Relaxed structures: Pm-3m RuAl(110) on P-6m2 WN(10-10)

2 cells of RuAl(110) on 3 of WN(10-10), with [001] along [1-210]; the film is strained by +2.8% and −4.5% in the plane and +1.4% along its normal. The learned potential PET-MAD placed the film on the substrate, for up to three pairs of terminations. DFT then relaxed up to 6 Å on each side of the interface, with the rest of the substrate held and the rest of the film rigid, and the same atoms of each slab alone.

The interface (12 Al, 15 N, 12 Ru and 15 W atoms), relaxed in r2SCAN+rVV10:
54
Lattice="2.8449 0 0 0 8.6633 0 0 0 36" pbc="T T F"
W 0 2.885 6.536
W 0 5.773 6.536
W 0 8.661 6.536
N 1.423 1.442 7.247
N 1.423 4.33 7.247
N 1.423 7.217 7.247
W 1.421 2.886 8.902
W 1.421 5.774 8.902
W 1.421 8.662 8.902
N 2.845 1.445 9.746
N 2.845 4.333 9.746
N 2.845 7.221 9.746
W 0 0 11.38
W 0 2.888 11.38
W 0 5.776 11.38
N 1.422 1.444 12.202
N 1.422 4.332 12.202
N 1.422 7.219 12.202
W 1.423 2.888 13.842
W 1.423 8.66 13.843
W 1.435 5.774 13.871
N 2.838 1.443 14.608
N 0.008 4.365 14.676
N 0.008 7.179 14.677
W 2.792 0.005 16.302
W 2.792 2.872 16.302
W 2.833 5.77 16.321
N 1.407 1.439 16.905
N 1.381 4.315 17.106
N 1.381 7.223 17.106
Ru 2.106 1.437 18.763
Ru 1.826 5.769 18.762
Al 0.604 3.582 19.02
Al 0.604 7.955 19.02
Al 0.642 1.436 21.011
Ru 2.013 3.612 21.007
Al 0.538 5.768 21.01
Ru 2.013 7.923 21.007
Ru 2.022 1.435 23.124
Al 0.588 3.599 23.138
Ru 2.002 5.767 23.132
Al 0.588 7.935 23.138
Al 0.588 1.435 25.247
Al 0.588 5.767 25.247
Ru 2.01 3.602 25.262
Ru 2.01 7.933 25.262
Ru 2.01 1.433 27.362
Al 0.588 3.599 27.381
Ru 2.01 5.764 27.362
Al 0.588 7.93 27.381
Al 0.589 1.433 29.488
Ru 2.012 3.598 29.481
Al 0.589 5.764 29.488
Ru 2.012 7.93 29.481

The strained slab of Pm-3m RuAl(110) alone (12 Al and 12 Ru atoms), relaxed in r2SCAN+rVV10:
24
Lattice="2.8449 0 0 0 8.6633 0 0 0 24" pbc="T T F"
Ru 1.947 1.433 6.734
Al 0.524 3.599 6.652
Ru 1.947 5.764 6.734
Al 0.524 7.93 6.652
Al 0.524 1.431 8.841
Ru 1.947 3.597 8.801
Al 0.524 5.762 8.841
Ru 1.947 7.928 8.801
Ru 1.947 1.431 10.939
Al 0.524 3.597 10.923
Ru 1.947 5.763 10.939
Al 0.524 7.929 10.923
Al 0.524 1.432 13.054
Ru 1.946 3.598 13.068
Al 0.524 5.763 13.054
Ru 1.946 7.929 13.068
Ru 1.947 1.429 15.169
Al 0.525 3.595 15.188
Ru 1.947 5.761 15.169
Al 0.525 7.926 15.188
Al 0.526 1.429 17.295
Ru 1.949 3.595 17.288
Al 0.526 5.761 17.295
Ru 1.949 7.926 17.288
